Relaxed structures from a DFT study of an O vacancy in amorphous In-Ga oxide (In:Ga = 1:1)

They can include metastable forms and reference structures, such as a clean host or a free molecule. Learned potentials proposed many of the starting structures, and made any amorphous part.

A periodic cell (Ga36In36O107, charge +2), relaxed in HSE06:
179
Lattice="13.2311 0 0 0 13.2311 0 0 0 13.2311" pbc="T T T"
O 5.085 1.334 0.038
O 8.215 9.563 0.068
Ga 0.74 3.636 0.171
O 6.718 3.795 0.207
O 6.792 6.599 0.215
In 3.086 0.834 0.257
In 11.168 1.084 0.33
O 9.104 5.034 0.338
O 3.093 11.781 0.401
In 4.849 10.672 0.606
O 12.699 5.39 0.677
In 10.967 4.348 0.884
O 4.393 8.599 0.881
O 12.724 2.617 1.105
O 1.917 4.685 1.078
Ga 0.291 9.095 1.108
O 4.492 5.784 1.224
O 1.898 7.628 1.232
O 9.39 11.717 1.204
Ga 7.623 5.101 1.395
O 12.31 13.148 1.521
O 11.919 10.049 1.643
O 6.354 11.596 1.583
In 6.006 2.415 1.694
O 2.005 0.836 2.024
O 9.796 1.214 2.019
In 5.694 7.388 2.022
Ga 3.408 4.607 2.146
In 7.957 10.303 2.083
In 0.756 6.035 2.299
Ga 3.054 8.76 2.34
O 4.101 2.944 2.407
O 12.906 7.864 2.539
O 1.462 9.785 2.522
O 4.255 0.119 2.569
Ga 12.116 11.632 2.554
In 2.529 11.948 2.628
Ga 9.415 12.783 2.747
In 0.133 1.328 2.796
O 7.207 3.822 2.756
O 7.246 6.308 2.824
Ga 11.148 8.58 2.802
O 3.976 10.389 2.752
O 10.412 3.984 2.854
O 9.42 9.176 2.954
Ga 5.956 12.716 3
O 6.773 1.154 3.193
O 6.676 8.945 3.219
O 10.386 6.827 3.313
Ga 3.254 1.584 3.434
O 0.487 12.165 3.398
Ga 10.313 2.278 3.464
O 2.51 5.4 3.549
O 4.115 7.784 3.613
O 7.98 11.985 3.63
O 12.877 5.27 3.89
O 10.798 12.115 3.875
In 8.544 7.601 4.024
Ga 0.464 8.991 4.021
O 1.611 2.385 4.093
Ga 11.042 5.299 4.054
O 11.876 1.663 4.236
Ga 6.791 4.896 4.218
O 11.931 9.549 4.246
In 5.158 9.769 4.431
O 9.281 1.419 4.748
Ga 3.604 6.304 4.708
O 5.493 11.921 4.673
O 4.997 5.002 4.761
O 1.331 7.528 4.83
O 2.654 12.52 4.808
Ga 7.456 1.702 4.869
O 4.34 1.478 5.022
O 7.943 5.944 5.233
Ga 0.989 11.829 5.158
Ga 0.125 6.241 5.406
O 1.179 10.052 5.356
O 6.97 3.371 5.545
In 10.989 0.274 5.649
O 10.693 4.43 5.626
Ga 1.318 3.268 5.685
In 10.667 10.209 5.654
In 7.462 11.885 5.674
Ga 4.221 12.948 5.659
O 9.23 8.691 5.762
In 4.848 3.262 6.028
O 11.868 7.065 6.028
O 3.958 9.574 6.093
O 6.936 0.568 6.239
O 6.729 10.021 6.215
O 12.916 12.566 6.164
O 0.604 4.853 6.484
O 3.361 6.697 6.472
O 9.531 11.859 6.463
In 8.811 4.676 6.557
In 2.159 8.628 6.575
O 2.868 3.28 6.659
O 0.276 2.289 6.859
Ga 7.984 8.867 7.049
In 11.677 3.262 7.141
O 9.593 2.981 7.426
O 11.931 9.86 7.353
Ga 0.159 0.522 7.534
Ga 12.149 8.015 7.514
O 4.514 12.589 7.454
O 11.479 0.998 7.65
O 6.666 7.825 7.747
In 5.152 9.217 7.678
O 2.067 0.426 7.859
O 0.741 7.631 7.851
Ga 2.864 2.105 8.099
O 4.754 2.385 8.084
O 1.646 10.244 8.11
In 6.11 0.672 8.241
Ga 3.803 6.192 8.217
O 8.676 5.764 8.3
Ga 9.07 11.643 8.332
O 8.719 9.79 8.449
O 5.416 5.285 8.535
In 0.65 5.608 8.608
Ga 13.065 10.742 8.55
O 7.367 12.222 8.634
In 2.938 11.862 8.694
O 3.636 7.997 8.769
O 7.124 2.467 8.94
O 12.075 4.508 8.864
Ga 8.94 2.486 9.016
O 2.598 5.04 9.003
O 11.157 7.661 9.01
O 13.172 12.513 9.022
Ga 5.801 3.676 9.39
In 7.042 6.564 9.364
O 5.034 10.322 9.379
O 10.55 11.432 9.353
O 9.408 0.817 9.636
In 10.18 5.928 9.671
In 11.389 0.071 9.842
O 2.132 2.392 9.767
In 1.736 8.665 9.85
In 10.149 9.262 9.864
O 13.022 9.701 10.122
O 9.659 3.684 10.223
O 5.523 0.259 10.349
O 0.862 6.812 10.403
O 8.831 7.582 10.539
O 2.591 10.927 10.493
In 6.366 11.58 10.459
O 12.607 1.623 10.723
O 7.033 4.849 10.746
Ga 4.681 9.079 10.784
In 11.751 3.548 10.858
In 2.661 4.06 10.909
O 5.981 7.718 10.855
O 4.917 3.162 10.954
Ga 1.177 1.496 11.073
Ga 8.803 0.356 11.332
O 11.141 5.518 11.432
O 3.085 8.539 11.515
O 8.154 11.878 11.531
Ga 5.787 1.604 11.588
O 0.473 4.277 11.619
O 7.67 1.715 11.84
O 3.713 5.566 11.773
O 10.634 10.04 11.78
O 1.846 0.043 11.892
Ga 12.465 9.802 11.885
O 5.538 10.319 11.932
In 8.519 3.695 12.016
In 12.906 6.364 12.004
O 10.49 13.158 11.978
Ga 1.982 11.458 12.109
In 7.624 8.002 12.169
In 5.622 5.142 12.296
O 2.047 2.507 12.504
O 10.559 2.88 12.646
Ga 9.331 10.996 12.733
O 12.747 8.239 12.831
O 0.585 10.568 12.89
In 3.239 7.102 13.009

A periodic cell (Ga36In36O107, charge +2), relaxed in r2SCAN:
179
Lattice="13.2311 0 0 0 13.2311 0 0 0 13.2311" pbc="T T T"
O 5.097 1.338 0.021
O 8.235 9.651 0.068
O 6.748 3.923 0.178
In 3.208 0.538 0.279
O 9.199 5.066 0.297
O 6.97 6.713 0.276
O 3.119 11.637 0.309
In 11.202 1.059 0.373
Ga 1.156 2.915 0.638
In 4.855 10.565 0.633
In 11.067 4.302 0.821
O 12.667 5.532 0.768
O 4.32 8.521 0.826
O 1.96 4.524 0.862
O 4.601 5.737 1.118
O 9.298 11.835 1.146
O 12.65 2.595 1.162
O 1.819 7.532 1.227
Ga 0.268 9.082 1.201
Ga 7.749 5.155 1.395
O 12.319 13.037 1.546
O 1.889 1.461 1.622
In 6.078 2.518 1.603
O 11.883 10.069 1.642
O 6.269 11.689 1.565
O 9.771 1.323 1.965
Ga 3.455 4.615 1.972
In 5.681 7.388 1.991
In 7.915 10.402 2.063
In 0.725 5.99 2.347
Ga 3.021 8.684 2.309
O 4.172 2.974 2.366
O 1.555 9.827 2.353
O 3.931 0.053 2.493
O 7.347 3.827 2.742
Ga 12.118 11.544 2.736
Ga 9.354 12.879 2.678
O 10.428 4.1 2.821
O 7.28 6.338 2.8
O 12.912 7.91 2.761
Ga 11.095 8.707 2.808
O 4.063 10.298 2.779
In 2.47 11.671 2.842
In 0.069 1.102 2.896
O 9.367 9.3 2.981
Ga 5.813 12.744 2.987
O 6.57 1.199 3.163
O 6.663 8.964 3.209
Ga 3.229 1.663 3.3
O 10.359 6.977 3.346
Ga 10.283 2.391 3.407
O 2.467 5.26 3.374
O 0.501 12.195 3.535
O 4.077 7.713 3.568
O 7.908 12.099 3.592
O 10.721 12.272 3.791
O 12.866 5.32 4.033
Ga 11.035 5.428 4.006
O 1.551 2.121 4.064
Ga 6.763 4.978 4.127
In 8.478 7.715 4.052
O 11.871 9.833 4.23
O 11.839 1.812 4.259
O 4.94 4.999 4.505
Ga 0.105 8.591 4.493
In 5.166 9.73 4.492
Ga 3.451 6.237 4.608
O 9.21 1.518 4.653
O 5.418 11.965 4.671
Ga 7.392 1.768 4.787
O 4.219 1.502 4.936
O 1.538 7.177 4.916
O 2.64 12.297 4.904
O 7.742 6.099 5.264
O 1.186 9.783 5.373
In 10.884 0.312 5.535
O 6.935 3.447 5.473
Ga 1.026 11.607 5.51
O 10.533 4.764 5.639
In 7.432 11.941 5.644
Ga 4.14 13.001 5.645
Ga 1.338 2.889 5.691
Ga 0.232 5.997 5.704
In 4.813 3.337 5.845
O 12.338 7.59 5.837
O 9.255 8.711 5.816
In 10.717 10.225 5.861
O 12.644 12.413 6.058
O 6.861 0.648 6.169
O 3.954 9.521 6.151
O 6.722 10.056 6.226
O 2.849 3.651 6.41
O 0.179 4.168 6.441
O 3.562 6.541 6.441
In 8.61 4.758 6.528
O 9.487 11.944 6.455
In 2.292 8.332 6.598
In 11.453 3.362 6.919
O 1.359 1.636 7.105
Ga 8.002 8.927 7.099
O 11.689 1.318 7.276
O 9.39 2.98 7.306
Ga 0.072 0.31 7.44
O 1.451 11.815 7.458
O 4.349 12.922 7.48
O 0.695 6.59 7.559
Ga 12.598 8.075 7.647
O 11.863 9.918 7.603
O 6.713 7.872 7.831
In 5.117 9.144 7.752
O 4.737 2.598 7.94
Ga 2.848 2.61 8.069
O 1.011 9.103 8.143
In 6.053 0.831 8.175
Ga 3.768 6.008 8.188
O 8.692 5.782 8.29
Ga 9.008 11.73 8.323
O 8.821 9.852 8.459
O 5.433 5.351 8.588
Ga 0.106 10.829 8.557
O 7.312 12.346 8.562
O 3.508 7.822 8.723
O 11.806 4.342 8.794
In 0.56 4.987 8.79
O 2.672 4.467 8.941
In 2.861 12.524 8.88
O 7.08 2.505 9.025
Ga 8.912 2.613 8.999
O 11.43 7.599 9.001
O 13.101 12.682 9.113
O 10.474 11.636 9.346
In 7.123 6.593 9.423
O 5.14 10.249 9.45
O 2.426 1.363 9.492
Ga 5.786 3.766 9.458
In 10.258 5.957 9.635
In 10.599 9.477 9.604
O 9.515 1.005 9.693
In 1.894 8.759 10.003
In 11.397 0.071 10.1
O 9.597 3.798 10.233
O 12.842 9.866 10.194
O 2.243 11.027 10.188
O 5.383 0.29 10.281
In 6.383 11.678 10.406
O 8.919 7.473 10.488
O 12.665 1.626 10.833
O 0.58 4.423 10.826
O 6.959 4.853 10.763
Ga 1.243 1.312 10.941
O 4.769 3.145 10.901
In 11.727 3.514 10.852
Ga 4.978 9.133 10.948
O 6.099 7.678 11.023
In 2.709 4.121 11.137
O 1.376 7.118 11.189
Ga 8.78 0.473 11.328
O 11.262 5.5 11.431
Ga 5.7 1.63 11.533
O 8.144 11.996 11.466
O 3.8 5.767 11.614
O 3.272 9.003 11.586
O 10.566 10.097 11.722
O 7.584 1.764 11.834
In 8.478 3.74 12.013
Ga 12.368 9.815 12.003
O 5.719 10.459 11.998
Ga 1.992 11.316 12.032
O 1.82 13.159 11.959
In 12.932 6.418 12.129
O 10.434 13.136 12.051
O 2.01 2.475 12.234
In 7.945 7.997 12.196
In 5.671 5.451 12.367
O 10.55 2.826 12.595
In 2.938 7.267 12.736
Ga 9.31 11.097 12.671
O 0.626 10.459 12.872
O 12.516 8.261 13

A periodic cell (Ga36In36O107, charge +2), relaxed in HSE06:
179
Lattice="13.2311 0 0 0 13.2311 0 0 0 13.2311" pbc="T T T"
O 5.088 1.345 0.028
O 8.219 9.618 0.059
O 6.745 3.9 0.183
In 3.216 0.526 0.289
O 9.188 5.046 0.311
O 6.95 6.688 0.286
O 3.145 11.645 0.26
In 11.212 1.089 0.364
Ga 1.166 2.919 0.638
In 4.843 10.554 0.625
In 11.069 4.322 0.827
O 12.657 5.557 0.765
O 4.326 8.512 0.832
O 1.94 4.523 0.924
O 9.278 11.804 1.125
O 12.663 2.599 1.159
O 4.64 5.692 1.173
O 1.828 7.522 1.23
Ga 0.258 9.097 1.213
Ga 7.731 5.144 1.398
O 12.332 13.062 1.518
O 1.903 1.465 1.611
In 6.061 2.52 1.618
O 6.253 11.649 1.582
O 11.891 10.077 1.674
O 9.766 1.306 1.941
Ga 3.447 4.613 2.005
In 5.671 7.369 2.008
In 7.907 10.379 2.058
In 0.725 5.994 2.348
Ga 3.022 8.674 2.304
O 1.58 9.839 2.305
O 4.166 2.968 2.388
O 3.915 0.034 2.5
Ga 9.354 12.859 2.643
O 7.328 3.823 2.74
Ga 12.135 11.584 2.699
O 10.445 4.086 2.819
O 7.275 6.328 2.807
O 12.921 7.926 2.771
Ga 11.094 8.713 2.833
O 4.058 10.287 2.787
In 0.084 1.11 2.873
O 9.347 9.254 2.942
In 2.474 11.652 2.878
Ga 5.802 12.733 2.979
O 6.566 1.183 3.155
O 6.652 8.949 3.213
Ga 3.23 1.65 3.307
Ga 10.282 2.371 3.381
O 2.463 5.278 3.398
O 10.369 6.97 3.367
O 0.513 12.204 3.513
O 4.069 7.707 3.57
O 7.92 12.083 3.574
O 10.731 12.278 3.747
O 12.868 5.341 4.034
Ga 11.04 5.415 4.008
In 8.481 7.688 4.041
O 1.555 2.104 4.067
Ga 6.759 4.959 4.134
O 11.838 1.783 4.208
O 11.835 9.799 4.272
O 4.943 4.993 4.535
Ga 0.08 8.579 4.523
In 5.169 9.725 4.486
O 9.214 1.512 4.638
Ga 3.463 6.234 4.62
O 5.421 11.955 4.665
Ga 7.396 1.748 4.785
O 4.222 1.484 4.937
O 1.52 7.187 4.944
O 2.646 12.279 4.923
O 7.749 6.074 5.257
O 1.182 9.784 5.361
In 10.9 0.295 5.486
O 6.923 3.421 5.462
Ga 1.031 11.603 5.529
O 10.537 4.759 5.64
In 7.445 11.928 5.612
Ga 1.34 2.88 5.692
Ga 0.228 5.996 5.716
Ga 4.151 12.989 5.65
In 4.816 3.313 5.84
O 9.22 8.692 5.807
O 12.331 7.581 5.871
In 10.692 10.169 5.897
O 12.673 12.443 6.043
O 3.978 9.484 6.148
O 6.872 0.619 6.165
O 6.726 10.069 6.232
O 2.857 3.623 6.408
O 0.176 4.159 6.429
O 3.536 6.538 6.446
O 9.493 11.92 6.43
In 8.626 4.778 6.537
In 2.291 8.343 6.588
In 11.441 3.373 6.926
O 1.352 1.634 7.109
Ga 7.991 8.931 7.105
O 11.668 1.333 7.21
O 9.384 3.015 7.325
Ga 0.039 0.344 7.426
O 1.459 11.777 7.467
O 4.344 12.927 7.488
O 0.672 6.571 7.58
O 11.883 9.923 7.601
Ga 12.604 8.061 7.674
In 5.118 9.143 7.762
O 4.744 2.586 7.929
O 6.715 7.887 7.861
Ga 2.86 2.603 8.065
In 6.062 0.825 8.176
Ga 3.77 6.008 8.182
O 1.018 9.083 8.153
O 8.687 5.785 8.301
Ga 9.006 11.737 8.299
O 8.867 9.857 8.428
O 5.424 5.35 8.608
Ga 0.12 10.837 8.551
O 7.325 12.357 8.585
O 3.516 7.82 8.716
O 11.807 4.331 8.792
In 0.555 4.962 8.779
O 2.672 4.465 8.931
In 2.835 12.539 8.861
O 7.076 2.508 9.021
Ga 8.907 2.636 9.014
O 11.399 7.633 9.01
O 13.081 12.7 9.077
O 10.466 11.677 9.328
In 7.114 6.581 9.439
O 2.42 1.36 9.483
Ga 5.787 3.764 9.469
O 5.185 10.241 9.452
In 10.243 5.984 9.646
In 10.645 9.543 9.581
O 9.526 1.034 9.698
In 1.931 8.762 9.99
In 11.4 0.097 10.094
O 12.829 9.905 10.182
O 2.25 11.048 10.185
O 5.414 0.301 10.291
O 9.592 3.817 10.252
In 6.388 11.693 10.418
O 8.871 7.402 10.526
O 12.675 1.66 10.781
In 11.731 3.541 10.85
O 0.592 4.449 10.806
O 6.933 4.845 10.784
Ga 1.245 1.342 10.941
O 4.761 3.139 10.899
O 6.096 7.675 11.032
Ga 5.008 9.143 10.952
In 2.705 4.136 11.117
O 1.361 7.17 11.21
Ga 8.794 0.48 11.325
O 11.288 5.528 11.403
Ga 5.708 1.638 11.545
O 8.156 12.005 11.468
O 3.297 8.998 11.562
O 3.777 5.748 11.693
O 10.569 10.114 11.706
O 7.596 1.77 11.831
In 8.474 3.745 12.018
Ga 12.372 9.839 11.995
O 5.723 10.474 12.001
Ga 1.978 11.354 12.02
O 1.82 13.195 11.967
O 10.459 13.192 12.035
In 12.924 6.452 12.138
O 1.994 2.518 12.22
In 7.92 7.959 12.212
In 5.655 5.422 12.397
O 10.585 2.864 12.598
In 2.921 7.301 12.726
Ga 9.278 11.056 12.66
O 0.615 10.498 12.856
O 12.525 8.294 13.001

A periodic cell (Ga36In36O107, charge +2), relaxed in r2SCAN:
179
Lattice="13.2311 0 0 0 13.2311 0 0 0 13.2311" pbc="T T T"
O 8.242 9.692 0.039
O 6.754 3.964 0.148
In 3.215 0.58 0.249
O 6.976 6.754 0.246
In 11.208 1.1 0.343
O 9.206 5.107 0.267
O 3.126 11.678 0.28
Ga 1.162 2.957 0.608
In 4.862 10.606 0.603
O 12.673 5.574 0.739
In 11.074 4.343 0.792
O 1.966 4.565 0.832
O 4.326 8.562 0.796
O 12.656 2.636 1.133
O 4.608 5.778 1.088
O 9.304 11.876 1.116
O 1.825 7.574 1.197
Ga 0.274 9.124 1.171
Ga 7.755 5.196 1.365
O 6.276 11.731 1.536
O 12.325 13.078 1.516
O 1.896 1.502 1.593
In 6.084 2.559 1.574
O 11.89 10.11 1.612
O 9.777 1.364 1.935
Ga 3.461 4.656 1.942
In 5.688 7.429 1.962
In 7.921 10.443 2.033
O 4.178 3.015 2.336
In 0.732 6.032 2.317
Ga 3.028 8.725 2.279
O 1.562 9.868 2.324
O 3.937 0.095 2.463
Ga 9.36 12.921 2.648
O 7.353 3.869 2.712
O 12.918 7.952 2.731
O 4.07 10.339 2.749
Ga 12.125 11.585 2.706
O 10.434 4.141 2.792
O 7.287 6.38 2.77
Ga 11.101 8.749 2.778
In 2.476 11.712 2.812
In 0.075 1.143 2.866
O 9.373 9.342 2.951
Ga 5.819 12.785 2.957
O 6.577 1.24 3.133
O 6.669 9.005 3.18
Ga 3.236 1.704 3.271
O 2.474 5.301 3.345
O 10.365 7.018 3.317
Ga 10.29 2.433 3.378
O 4.083 7.754 3.539
O 0.507 12.236 3.506
O 7.914 12.14 3.562
O 10.727 12.314 3.761
O 1.558 2.162 4.034
O 12.872 5.361 4.003
Ga 11.041 5.469 3.977
In 8.485 7.756 4.022
Ga 6.77 5.019 4.097
O 11.846 1.853 4.229
O 11.877 9.874 4.2
O 4.947 5.04 4.475
Ga 0.112 8.632 4.463
In 5.173 9.771 4.462
O 9.216 1.559 4.623
Ga 3.458 6.278 4.579
O 5.425 12.006 4.642
Ga 7.399 1.809 4.758
O 4.226 1.543 4.906
O 1.545 7.218 4.886
O 2.646 12.339 4.875
O 7.748 6.14 5.235
O 1.193 9.824 5.343
O 6.941 3.489 5.444
In 10.89 0.353 5.505
Ga 1.032 11.649 5.481
O 10.54 4.805 5.609
In 7.439 11.982 5.614
Ga 4.146 13.042 5.616
Ga 1.344 2.93 5.661
Ga 0.238 6.039 5.674
In 4.82 3.378 5.815
O 12.344 7.631 5.808
O 9.261 8.752 5.787
In 10.724 10.267 5.832
O 12.651 12.454 6.029
O 6.867 0.689 6.14
O 3.96 9.562 6.121
O 6.728 10.098 6.197
O 2.856 3.692 6.38
O 0.186 4.209 6.411
O 3.568 6.583 6.411
O 9.493 11.985 6.426
In 8.616 4.799 6.498
In 2.299 8.374 6.568
In 11.459 3.403 6.889
O 1.366 1.677 7.076
Ga 8.008 8.968 7.069
O 11.695 1.359 7.246
O 9.396 3.021 7.276
Ga 0.078 0.351 7.411
O 1.457 11.856 7.428
O 0.702 6.632 7.529
O 4.355 12.963 7.45
Ga 12.605 8.116 7.617
O 11.869 9.959 7.573
In 5.124 9.185 7.722
O 6.719 7.913 7.802
O 4.744 2.639 7.91
Ga 2.854 2.651 8.039
In 6.059 0.872 8.145
O 1.018 9.144 8.114
Ga 3.775 6.05 8.158
O 8.699 5.823 8.261
Ga 9.014 11.771 8.294
O 8.827 9.893 8.43
Ga 0.113 10.87 8.528
O 7.318 12.387 8.532
O 5.439 5.392 8.558
O 3.514 7.863 8.693
O 11.812 4.383 8.764
In 0.567 5.028 8.76
In 2.867 12.565 8.85
O 2.678 4.508 8.911
O 7.087 2.546 8.996
Ga 8.919 2.654 8.97
O 11.436 7.64 8.972
O 13.107 12.723 9.084
O 10.48 11.677 9.316
Ga 5.793 3.808 9.428
In 7.129 6.634 9.394
O 5.147 10.29 9.42
O 2.432 1.404 9.462
In 10.264 5.998 9.606
In 10.605 9.518 9.575
O 9.522 1.046 9.664
In 1.9 8.8 9.974
In 11.404 0.112 10.071
O 9.603 3.84 10.204
O 12.849 9.907 10.165
O 2.249 11.069 10.158
O 5.389 0.331 10.251
In 6.389 11.719 10.376
O 8.925 7.514 10.458
O 6.965 4.894 10.734
O 12.671 1.667 10.803
In 11.734 3.555 10.823
O 0.587 4.464 10.797
Ga 1.249 1.354 10.911
O 4.775 3.186 10.871
Ga 4.985 9.175 10.919
O 6.105 7.719 10.993
In 2.715 4.162 11.108
O 1.382 7.159 11.159
Ga 8.786 0.514 11.299
O 11.268 5.541 11.401
O 8.15 12.037 11.436
Ga 5.706 1.671 11.504
O 3.807 5.808 11.584
O 3.278 9.044 11.556
O 10.572 10.138 11.693
O 7.59 1.805 11.804
O 1.826 13.2 11.929
In 8.484 3.781 11.983
Ga 12.375 9.856 11.973
O 5.725 10.5 11.968
Ga 1.998 11.357 12.002
O 10.44 13.177 12.021
In 12.938 6.46 12.1
O 2.016 2.516 12.204
In 7.951 8.038 12.166
In 5.677 5.493 12.337
O 10.556 2.868 12.565
Ga 9.316 11.138 12.641
In 2.945 7.309 12.706
O 0.632 10.5 12.843
O 12.522 8.303 12.97
O 5.104 1.379 13.223

A periodic cell (Ga36In36O107, charge +2), relaxed in HSE06:
179
Lattice="13.2311 0 0 0 13.2311 0 0 0 13.2311" pbc="T T T"
O 8.226 9.659 0.03
O 6.752 3.941 0.153
O 3.152 11.686 0.231
In 3.222 0.568 0.26
In 11.219 1.13 0.335
O 9.194 5.087 0.281
O 6.957 6.729 0.257
Ga 1.172 2.96 0.609
In 4.85 10.595 0.595
O 12.663 5.598 0.736
In 11.076 4.363 0.798
O 4.332 8.553 0.802
O 1.946 4.564 0.894
O 12.669 2.641 1.129
O 4.646 5.733 1.144
O 9.284 11.845 1.095
O 1.835 7.563 1.2
Ga 0.264 9.138 1.184
Ga 7.737 5.185 1.369
O 12.338 13.103 1.489
O 1.91 1.506 1.581
In 6.067 2.561 1.588
O 11.897 10.118 1.645
O 6.259 11.691 1.552
O 9.773 1.347 1.911
Ga 3.453 4.654 1.975
In 5.677 7.411 1.979
In 7.913 10.42 2.028
In 0.731 6.035 2.318
Ga 3.028 8.715 2.275
O 1.586 9.88 2.275
O 4.173 3.009 2.359
O 3.922 0.075 2.47
Ga 9.36 12.901 2.613
O 7.335 3.865 2.71
O 12.928 7.968 2.742
Ga 12.142 11.625 2.669
In 0.09 1.151 2.843
O 10.452 4.127 2.789
O 7.281 6.369 2.777
Ga 11.1 8.755 2.803
O 4.064 10.328 2.757
In 2.481 11.693 2.849
O 9.353 9.295 2.913
Ga 5.809 12.774 2.95
O 6.572 1.224 3.125
O 6.658 8.991 3.183
Ga 3.236 1.691 3.277
O 10.376 7.011 3.337
Ga 10.289 2.412 3.352
O 2.47 5.319 3.368
O 4.075 7.748 3.54
O 7.926 12.124 3.545
O 0.519 12.245 3.483
O 10.737 12.319 3.718
O 1.562 2.145 4.038
O 12.875 5.382 4.004
Ga 11.046 5.456 3.978
In 8.487 7.729 4.011
Ga 6.765 5 4.104
O 11.845 1.824 4.178
O 11.841 9.84 4.242
O 4.949 5.034 4.505
Ga 0.086 8.62 4.493
In 5.176 9.766 4.457
O 9.22 1.553 4.609
Ga 3.469 6.275 4.59
O 5.428 11.996 4.635
Ga 7.402 1.789 4.755
O 4.228 1.525 4.907
O 1.526 7.229 4.915
O 2.652 12.32 4.894
O 7.756 6.115 5.227
O 1.188 9.826 5.331
O 6.929 3.462 5.433
In 10.906 0.336 5.457
Ga 1.037 11.645 5.499
O 10.544 4.8 5.611
In 7.452 11.969 5.583
Ga 4.157 13.03 5.621
Ga 1.346 2.921 5.662
Ga 0.234 6.037 5.687
In 4.822 3.354 5.811
O 12.337 7.622 5.841
O 9.226 8.733 5.777
In 10.698 10.21 5.867
O 12.679 12.484 6.013
O 6.878 0.66 6.136
O 3.984 9.525 6.119
O 6.733 10.11 6.203
O 2.864 3.664 6.378
O 0.183 4.2 6.4
O 3.543 6.579 6.417
O 9.499 11.962 6.401
In 8.632 4.819 6.507
In 2.297 8.384 6.558
In 11.447 3.414 6.897
O 1.359 1.675 7.079
Ga 7.997 8.972 7.076
O 11.674 1.375 7.181
O 9.391 3.056 7.295
Ga 0.045 0.385 7.396
O 1.465 11.818 7.437
O 4.351 12.969 7.458
O 0.678 6.612 7.55
Ga 12.61 8.102 7.644
O 11.889 9.964 7.571
In 5.125 9.184 7.732
O 6.721 7.928 7.832
O 4.75 2.627 7.9
Ga 2.866 2.644 8.035
In 6.068 0.867 8.147
O 1.025 9.124 8.123
Ga 3.777 6.049 8.152
O 8.693 5.826 8.272
Ga 9.012 11.779 8.269
O 8.873 9.898 8.398
Ga 0.127 10.878 8.521
O 5.43 5.391 8.579
O 7.331 12.398 8.555
In 0.562 5.004 8.749
O 3.522 7.862 8.687
O 11.813 4.372 8.763
In 2.842 12.58 8.831
O 2.679 4.506 8.902
O 7.083 2.55 8.992
Ga 8.913 2.677 8.984
O 11.406 7.674 8.981
O 13.087 12.741 9.048
O 10.472 11.718 9.299
Ga 5.794 3.805 9.44
In 7.12 6.623 9.409
O 5.191 10.282 9.422
O 2.426 1.401 9.454
In 10.249 6.025 9.617
In 10.651 9.584 9.551
O 9.532 1.075 9.668
In 1.937 8.803 9.961
In 11.406 0.138 10.065
O 9.598 3.858 10.222
O 12.835 9.946 10.153
O 2.256 11.089 10.155
O 5.421 0.342 10.261
In 6.395 11.735 10.388
O 8.877 7.444 10.496
O 12.681 1.701 10.752
In 11.737 3.582 10.82
O 0.598 4.49 10.776
O 6.939 4.886 10.755
Ga 1.252 1.383 10.912
O 4.767 3.18 10.869
Ga 5.014 9.184 10.922
O 6.102 7.716 11.002
In 2.712 4.177 11.087
O 1.367 7.211 11.181
Ga 8.801 0.521 11.295
O 11.294 5.569 11.374
O 8.162 12.046 11.438
Ga 5.715 1.679 11.515
O 3.304 9.039 11.532
O 3.784 5.79 11.663
O 10.575 10.156 11.676
O 7.602 1.812 11.801
O 1.826 0.005 11.938
O 10.466 0.002 12.005
In 8.48 3.786 11.989
Ga 12.379 9.88 11.966
O 5.729 10.515 11.971
Ga 1.984 11.396 11.99
In 12.931 6.493 12.108
O 2 2.559 12.191
In 7.926 8 12.182
In 5.661 5.463 12.368
O 10.591 2.905 12.569
Ga 9.284 11.097 12.631
In 2.927 7.343 12.696
O 0.622 10.539 12.827
O 12.531 8.336 12.971
O 5.095 1.386 13.229
